Relaxed structures: Fm-3m NaI(100) on Pnna GeAsSe(001)

5 cells of NaI(100) on 2 of GeAsSe(001), with [031] along [100]; the film is strained by +1.0% and +0.9% in the plane and −0.1% along its normal. The learned potential PET-MAD placed the film on the substrate, for up to three pairs of terminations. DFT then relaxed up to 6 Å on each side of the interface, with the rest of the substrate held and the rest of the film rigid, and the same atoms of each slab alone.

The interface (32 As, 32 Ge, 30 I, 30 Na and 32 Se atoms), relaxed in r2SCAN+rVV10:
156
Lattice="10.1823 0 0 0 10.1889 0 0 0 53.76" pbc="T T F"
Se 4.739 1.583 6.642
Se 9.83 1.583 6.642
Se 2.9 8.609 6.639
Se 7.992 8.609 6.639
As 2.148 4.232 6.917
As 7.239 4.232 6.917
As 0.402 5.965 6.916
As 5.493 5.965 6.916
Ge 3.823 0 8.124
Ge 8.914 0 8.124
Ge 1.03 2.556 8.316
Ge 6.122 2.556 8.316
Ge 1.521 7.64 8.318
Ge 6.612 7.64 8.318
Ge 3.821 5.096 8.52
Ge 8.912 5.096 8.52
As 2.145 0.879 9.716
As 7.237 0.879 9.716
As 0.406 9.315 9.722
As 5.497 9.315 9.722
Se 4.718 3.491 9.995
Se 9.809 3.491 9.995
Se 2.925 6.698 9.995
Se 8.016 6.698 9.995
Se 2.181 3.502 12.618
Se 7.272 3.502 12.618
Se 0.365 6.687 12.618
Se 5.456 6.687 12.618
As 4.691 0.873 12.853
As 9.783 0.873 12.853
As 2.945 9.316 12.853
As 8.037 9.316 12.853
Ge 1.273 5.094 14.104
Ge 6.364 5.094 14.104
Ge 3.595 2.547 14.28
Ge 8.687 2.547 14.28
Ge 4.041 7.642 14.28
Ge 9.133 7.642 14.28
Ge 1.273 0 14.455
Ge 6.364 0 14.455
As 4.691 4.222 15.706
As 9.783 4.222 15.706
As 2.945 5.967 15.706
As 8.037 5.967 15.706
Se 2.181 1.592 15.941
Se 7.272 1.592 15.941
Se 0.365 8.597 15.941
Se 5.456 8.597 15.941
Se 4.726 1.592 18.54
Se 9.818 1.592 18.54
Se 2.91 8.597 18.54
Se 8.002 8.597 18.54
As 2.146 4.222 18.775
As 7.237 4.222 18.775
As 0.4 5.967 18.775
As 5.491 5.967 18.775
Ge 3.818 0 20.026
Ge 8.909 0 20.026
Ge 1.05 2.547 20.201
Ge 6.141 2.547 20.201
Ge 1.496 7.642 20.201
Ge 6.587 7.642 20.201
Ge 3.818 5.094 20.377
Ge 8.909 5.094 20.377
As 2.146 0.873 21.628
As 7.237 0.873 21.628
As 0.4 9.316 21.628
As 5.491 9.316 21.628
Se 4.726 3.502 21.863
Se 9.818 3.502 21.863
Se 2.91 6.687 21.863
Se 8.002 6.687 21.863
Se 2.118 3.494 24.449
Se 5.497 6.704 24.437
Se 7.324 3.471 24.477
Se 0.332 6.7 24.568
As 4.658 0.822 24.685
As 2.894 9.29 24.738
As 9.779 0.838 24.814
As 8.05 9.279 24.802
Ge 6.391 5.091 25.91
Ge 1.252 5.059 25.989
Ge 3.588 2.548 26.059
Ge 4.043 7.6 26.098
Ge 8.669 2.526 26.2
Ge 9.133 7.63 26.269
Ge 6.316 10.17 26.319
Ge 1.285 10.171 26.405
As 4.721 4.186 27.477
As 2.984 5.921 27.534
As 9.783 4.187 27.618
As 8.013 5.906 27.606
Se 2.26 1.613 27.802
Se 7.203 1.565 27.82
Se 5.418 8.557 27.784
Se 0.421 8.561 27.908
I 9.165 1.865 31.146
I 0.965 5.885 31.094
I 5.064 3.863 31.21
I 7.111 7.958 31.172
Na 10.142 8.987 31.197
I 3.033 9.932 31.167
Na 6.093 0.806 31.253
Na 2.011 2.813 31.262
Na 8.11 4.91 31.283
Na 4.022 6.919 31.273
Na 9.145 1.814 34.346
Na 0.989 5.895 34.332
I 6.088 0.801 34.387
I 2.012 2.839 34.388
Na 5.067 3.852 34.38
I 8.124 4.877 34.399
I 4.044 6.906 34.394
Na 7.105 7.936 34.359
I 10.159 8.947 34.366
Na 3.028 9.963 34.351
Na 6.086 0.795 37.564
I 9.141 1.814 37.564
Na 2.013 2.833 37.564
I 5.068 3.852 37.564
Na 8.123 4.871 37.564
I 0.995 5.89 37.564
Na 4.05 6.909 37.564
I 7.104 7.928 37.564
Na 10.159 8.947 37.564
I 3.031 9.965 37.564
I 6.086 0.795 40.75
Na 9.141 1.814 40.75
I 2.013 2.833 40.75
Na 5.068 3.852 40.75
I 8.123 4.871 40.75
Na 0.995 5.89 40.75
I 4.05 6.909 40.75
Na 7.104 7.928 40.75
I 10.159 8.947 40.75
Na 3.031 9.965 40.75
I 9.146 1.816 43.898
I 5.073 3.853 43.898
I 1 5.891 43.898
I 7.11 7.929 43.898
I 3.037 9.967 43.898
Na 6.103 0.791 43.96
Na 2.03 2.828 43.96
Na 8.14 4.866 43.96
Na 4.067 6.904 43.96
Na 10.176 8.942 43.96
Na 9.153 1.815 46.99
Na 5.08 3.852 46.99
Na 1.007 5.89 46.99
Na 7.117 7.928 46.99
Na 3.044 9.966 46.99
I 6.097 0.799 47.161
I 2.024 2.837 47.161
I 8.133 4.874 47.161
I 4.061 6.912 47.161
I 10.17 8.95 47.161

The strained slab of Fm-3m NaI(100) alone (30 I and 30 Na atoms), relaxed in r2SCAN+rVV10:
60
Lattice="10.1823 0 0 0 10.1889 0 0 0 30.24" pbc="T T F"
I 9.141 1.808 7.121
I 5.071 3.846 7.128
I 1 5.88 7.123
I 7.115 7.913 7.127
I 3.039 9.957 7.12
Na 6.083 0.791 7.285
Na 2.012 2.828 7.285
Na 8.124 4.871 7.277
Na 4.051 6.896 7.286
Na 10.165 8.942 7.286
Na 9.144 1.806 10.312
Na 5.073 3.843 10.314
Na 1 5.874 10.309
Na 7.106 7.914 10.31
Na 3.038 9.953 10.311
I 6.089 0.789 10.374
I 2.018 2.827 10.377
I 8.126 4.861 10.376
I 4.054 6.902 10.377
I 10.165 8.94 10.375
Na 6.09 0.784 13.523
I 9.145 1.803 13.523
Na 2.017 2.822 13.523
I 5.072 3.841 13.523
Na 8.127 4.86 13.523
I 0.999 5.879 13.523
Na 4.054 6.898 13.523
I 7.109 7.917 13.523
Na 10.163 8.935 13.523
I 3.036 9.954 13.523
I 6.09 0.784 16.709
Na 9.145 1.803 16.709
I 2.017 2.822 16.709
Na 5.072 3.841 16.709
I 8.127 4.86 16.709
Na 0.999 5.879 16.709
I 4.054 6.898 16.709
Na 7.109 7.917 16.709
I 10.163 8.935 16.709
Na 3.036 9.954 16.709
Na 6.107 0.78 19.92
I 9.15 1.805 19.857
Na 2.034 2.817 19.92
I 5.078 3.842 19.857
Na 8.144 4.855 19.92
I 1.005 5.88 19.857
Na 4.071 6.893 19.92
I 7.114 7.918 19.857
Na 10.18 8.931 19.92
I 3.041 9.956 19.857
Na 9.157 1.804 22.95
Na 5.084 3.841 22.95
Na 1.011 5.879 22.95
Na 7.121 7.917 22.95
Na 3.048 9.955 22.95
I 6.101 0.788 23.12
I 2.028 2.825 23.12
I 8.138 4.863 23.12
I 4.065 6.901 23.12
I 10.174 8.939 23.12
